Relaxed crystal structures

RbGeB3O7 (Pna21), relaxed in r2SCAN:
{"group": "Pna2_1", "cell": {"a": 9.402, "b": 9.477, "c": 6.974}, "sites": [["Rb", "4a", 0.0166, 0.1729, 0], ["Ge", "4a", 0.2412, 0.6006, 0.0174], ["B", "4a", 0.0259, 0.2757, 0.5523], ["B", "4a", 0.1506, 0.4254, 0.3112], ["B", "4a", 0.1763, 0.4829, 0.6427], ["O", "4a", 0.0615, 0.3187, 0.3553], ["O", "4a", 0.086, 0.1352, 0.5914], ["O", "4a", 0.0846, 0.3798, 0.6922], ["O", "4a", 0.1273, 0.7373, 0.077], ["O", "4a", 0.1917, 0.4385, 0.1229], ["O", "4a", 0.2037, 0.5151, 0.4503], ["O", "4a", 0.2511, 0.0668, 0.2691]]}

NaGeB3O7 (Pna21), relaxed in r2SCAN:
{"group": "Pna2_1", "cell": {"a": 9.223, "b": 9.112, "c": 6.785}, "sites": [["Na", "4a", 0.1079, 0.1916, 0], ["Ge", "4a", 0.2548, 0.5907, 0.0403], ["B", "4a", 0.0129, 0.2689, 0.5817], ["B", "4a", 0.1459, 0.4129, 0.3269], ["B", "4a", 0.178, 0.4784, 0.6628], ["O", "4a", 0.0526, 0.3055, 0.376], ["O", "4a", 0.0723, 0.1234, 0.6328], ["O", "4a", 0.0789, 0.3785, 0.7208], ["O", "4a", 0.1425, 0.7354, 0.1069], ["O", "4a", 0.1902, 0.4215, 0.1338], ["O", "4a", 0.2024, 0.5091, 0.4639], ["O", "4a", 0.2394, 0.0643, 0.2839]]}

Li4GeSiO6 (Pmn21), relaxed in r2SCAN:
{"group": "Pmn2_1", "cell": {"a": 9.468, "b": 5.402, "c": 4.762}, "sites": [["Li", "4b", 0.1728, 0.096, 0.0083], ["Li", "4b", 0.1766, 0.4098, 0.51], ["Ge", "2a", 0, 0.9245, 0.5016], ["Si", "2a", 0, 0.5741, 0.0028], ["O", "4b", 0.1548, 0.0678, 0.4133], ["O", "4b", 0.1437, 0.4399, 0.9133], ["O", "2a", 0, 0.8667, 0.8769], ["O", "2a", 0, 0.6153, 0.3532]]}

Li7Ge2B3O12 (P-4), relaxed in B3LYP:
{"group": "P-4", "cell": {"a": 4.283, "c": 11.552}, "sites": [["B", "1a", 0, 0, 0], ["Li", "1c", 0.5, 0.5, 0], ["B", "2g", 0, 0.5, 0.1394], ["Li", "2g", 0, 0.5, 0.8707], ["Ge", "2f", 0.5, 0.5, 0.3131], ["Li", "2e", 0, 0, 0.3067], ["Li", "2g", 0, 0.5, 0.4973], ["O", "4h", 0.1568, 0.2558, 0.0675], ["O", "4h", 0.2349, 0.6791, 0.209], ["O", "4h", 0.7268, 0.7523, 0.3925]]}

Li7Ge2B3O12 (I-4), relaxed in B3LYP:
{"group": "I-4", "cell": {"a": 4.285, "c": 23.12}, "sites": [["B", "2a", 0, 0, 0], ["Li", "2b", 0, 0, 0.5], ["B", "4f", 0, 0.5, 0.0696], ["Li", "4f", 0, 0.5, 0.9356], ["Ge", "4e", 0, 0, 0.6562], ["Li", "4e", 0, 0, 0.1539], ["Li", "2c", 0, 0.5, 0.25], ["Li", "2d", 0, 0.5, 0.75], ["O", "8g", 0.1567, 0.2559, 0.0337], ["O", "8g", 0.2349, 0.6795, 0.1043], ["O", "8g", 0.7276, 0.7487, 0.1964]]}

Li3GeBO5 (Pna21), relaxed in B3LYP:
{"group": "Pna2_1", "cell": {"a": 4.924, "b": 15.933, "c": 4.654}, "sites": [["Li", "4a", 0.1648, 0.9997, 0.938], ["Li", "4a", 0.7259, 0.1059, -0.059], ["Li", "4a", 0.8572, 0.2067, 0.436], ["Ge", "4a", 0.3439, 0.1047, 0.431], ["B", "4a", 0.2048, 0.2074, 0.9391], ["O", "4a", 0.4105, 0.2725, 0.8484], ["O", "4a", 0.2028, 0.1959, 0.2558], ["O", "4a", 0.2784, 0.1249, 0.807], ["O", "4a", 0.6861, 0.1076, 0.3573], ["O", "4a", 0.2043, 0.009, 0.346]]}

Li5Ge2BO8 (P1), relaxed in B3LYP:
{"group": "P1", "cell": {"a": 5.107, "b": 6.37, "c": 4.786, "alpha": 90.35, "beta": 89.72, "gamma": 90.23}, "sites": [["Li", "1a", 0.175, 0, 0.938], ["Li", "1a", 0.8495, -0.0065, 0.4417], ["Li", "1a", 0.7231, 0.2414, 0.9447], ["Li", "1a", 0.8714, 0.4948, 0.4368], ["Li", "1a", 0.3503, 0.7495, 0.4333], ["Ge", "1a", 0.3587, 0.2537, 0.4234], ["Ge", "1a", 0.7069, 0.7316, 0.9616], ["B", "1a", 0.2068, 0.4947, 0.9341], ["O", "1a", 0.2093, 0.0182, 0.3395], ["O", "1a", 0.8171, 0.9688, 0.8343], ["O", "1a", 0.3104, 0.2997, 0.7983], ["O", "1a", 0.6869, 0.2541, 0.3446], ["O", "1a", 0.2105, 0.4733, 0.2449], ["O", "1a", 0.927, 0.5221, 0.8422], ["O", "1a", 0.7025, 0.7326, 0.321], ["O", "1a", 0.3705, 0.6805, 0.8458]]}

Li3GeBO5 (P21/c), relaxed in B3LYP:
{"group": "P2_1/a", "cell": {"a": 4.917, "b": 16.078, "c": 4.629, "beta": 89.58}, "sites": [["Li", "4e", 0.1723, 0.0004, 0.7924], ["Li", "4e", 0.7237, 0.1076, 0.7994], ["Li", "4e", 0.8544, 0.2074, 0.3086], ["Ge", "4e", 0.3414, 0.1053, 0.3023], ["B", "4e", 0.2031, 0.2076, 0.8124], ["O", "4e", 0.4096, 0.2721, 0.7213], ["O", "4e", 0.2006, 0.1961, 0.13], ["O", "4e", 0.2766, 0.1256, 0.6809], ["O", "4e", 0.6856, 0.1089, 0.2348], ["O", "4e", 0.2062, 0.0096, 0.2243]]}

Li3GeBO5 (Pna21), relaxed in r2SCAN:
{"group": "Pna2_1", "cell": {"a": 4.868, "b": 15.983, "c": 4.601}, "sites": [["Li", "4a", 0.169, 1.0007, 0.9308], ["Li", "4a", 0.7281, 0.107, 0.9337], ["Li", "4a", 0.8572, 0.2075, 0.438], ["Ge", "4a", 0.3453, 0.1046, 0.4311], ["B", "4a", 0.2056, 0.2074, 0.9409], ["O", "4a", 0.4117, 0.272, 0.8487], ["O", "4a", 0.2042, 0.1961, 0.2601], ["O", "4a", 0.2787, 0.1245, 0.8105], ["O", "4a", 0.6912, 0.1083, 0.3595], ["O", "4a", 0.2082, 0.0089, 0.3473]]}
